Relaxed crystal structures

TiNb2Ge (P42/mmc), relaxed in r2SCAN:
{"group": "P4_2/mmc", "cell": {"a": 5.097, "c": 5.148}, "sites": [["Ti", "2e", 0, 0, 0.25], ["Nb", "4k", 0.2463, 0.5, 0.5], ["Ge", "2c", 0, 0.5, 0]]}

TiNb2Al (P42/mmc), relaxed in r2SCAN:
{"group": "P4_2/mmc", "cell": {"a": 5.116, "c": 5.248}, "sites": [["Ti", "2e", 0, 0, 0.25], ["Nb", "4k", 0.2446, 0.5, 0.5], ["Al", "2c", 0, 0.5, 0]]}

TiNb2Al (Ama2), relaxed in r2SCAN:
{"group": "Ama2", "cell": {"a": 5.147, "b": 7.314, "c": 7.297}, "sites": [["Ti", "4b", 0.25, 0.1275, 0], ["Nb", "4a", 0, 0, 0.3818], ["Nb", "4b", 0.25, 0.3773, 0.252], ["Al", "4b", 0.25, 0.25, 0.6288]]}

TiNb5Sn2 (P-4m2), relaxed in r2SCAN:
{"group": "P-4m2", "cell": {"a": 5.273, "c": 5.336}, "sites": [["Ti", "1a", 0, 0, 0], ["Nb", "1d", 0, 0, 0.5], ["Nb", "4k", 0.246, 0.5, 0.2584], ["Sn", "2g", 0, 0.5, 0.7574]]}

TiNb4MoAl2 (P-4m2), relaxed in r2SCAN:
{"group": "P-4m2", "cell": {"a": 5.119, "c": 5.149}, "sites": [["Ti", "1a", 0, 0, 0], ["Mo", "1d", 0, 0, 0.5], ["Nb", "4k", 0.247, 0.5, 0.2577], ["Al", "2g", 0, 0.5, 0.7514]]}

TiNb4MoSn2 (P-4m2), relaxed in r2SCAN:
{"group": "P-4m2", "cell": {"a": 5.249, "c": 5.254}, "sites": [["Ti", "1a", 0, 0, 0], ["Mo", "1d", 0, 0, 0.5], ["Nb", "4k", 0.2491, 0.5, 0.258], ["Sn", "2g", 0, 0.5, 0.7563]]}

TiV4MoSi2 (P-4m2), relaxed in r2SCAN:
{"group": "P-4m2", "cell": {"a": 4.758, "c": 4.774}, "sites": [["Ti", "1a", 0, 0, 0], ["Mo", "1d", 0, 0, 0.5], ["V", "4k", 0.2547, 0.5, 0.2536], ["Si", "2g", 0, 0.5, 0.7511]]}

TiNb4MoAlSn (Pmm2), relaxed in r2SCAN:
{"group": "Pmm2", "cell": {"a": 5.186, "b": 5.167, "c": 5.219}, "sites": [["Ti", "1a", 0, 0, 0], ["Mo", "1a", 0, 0, 0.4807], ["Nb", "2f", 0.2539, 0.5, 0.25], ["Nb", "2h", 0.5, 0.2388, 0.7323], ["Sn", "1b", 0, 0.5, 0.7483], ["Al", "1c", 0.5, 0, 0.2396]]}

TiNb4MoGa2 (P-4m2), relaxed in r2SCAN:
{"group": "P-4m2", "cell": {"a": 5.098, "c": 5.124}, "sites": [["Ti", "1a", 0, 0, 0], ["Mo", "1d", 0, 0, 0.5], ["Nb", "4k", 0.2468, 0.5, 0.2594], ["Ga", "2g", 0, 0.5, 0.7545]]}

TiNb4WSn2 (P-4m2), relaxed in r2SCAN:
{"group": "P-4m2", "cell": {"a": 5.232, "c": 5.288}, "sites": [["Ti", "1a", 0, 0, 0], ["W", "1d", 0, 0, 0.5], ["Nb", "4k", 0.2457, 0.5, 0.2615], ["Sn", "2g", 0, 0.5, 0.7605]]}

TiNb4MoSn2 (Pm), relaxed in r2SCAN:
{"group": "Pm", "cell": {"a": 5.279, "b": 5.221, "c": 5.252, "beta": 89.84}, "sites": [["Ti", "1b", 0, 0.5, 0.25], ["Nb", "1b", -0.0032, 0.5, 0.7438], ["Mo", "1a", 0.2397, 0, 0.5036], ["Nb", "1a", 0.7515, 0, 0.5048], ["Nb", "2c", 0.4934, 0.2477, -0.0062], ["Sn", "1a", -0.0038, 0, 0.0055], ["Sn", "1b", 0.4961, 0.5, 0.4929]]}

TiNb4MoSn2 (R3m), relaxed in r2SCAN:
{"group": "R3m", "cell": {"a": 4.684, "c": 22.945}, "sites": [["Sn", "3a", 0, 0, 0], ["Ti", "3a", 0, 0, 0.1248], ["Nb", "3a", 0, 0, 0.2511], ["Nb", "3a", 0, 0, 0.3775], ["Sn", "3a", 0, 0, 0.5018], ["Nb", "3a", 0, 0, 0.6274], ["Mo", "3a", 0, 0, 0.7507], ["Nb", "3a", 0, 0, 0.8739]]}
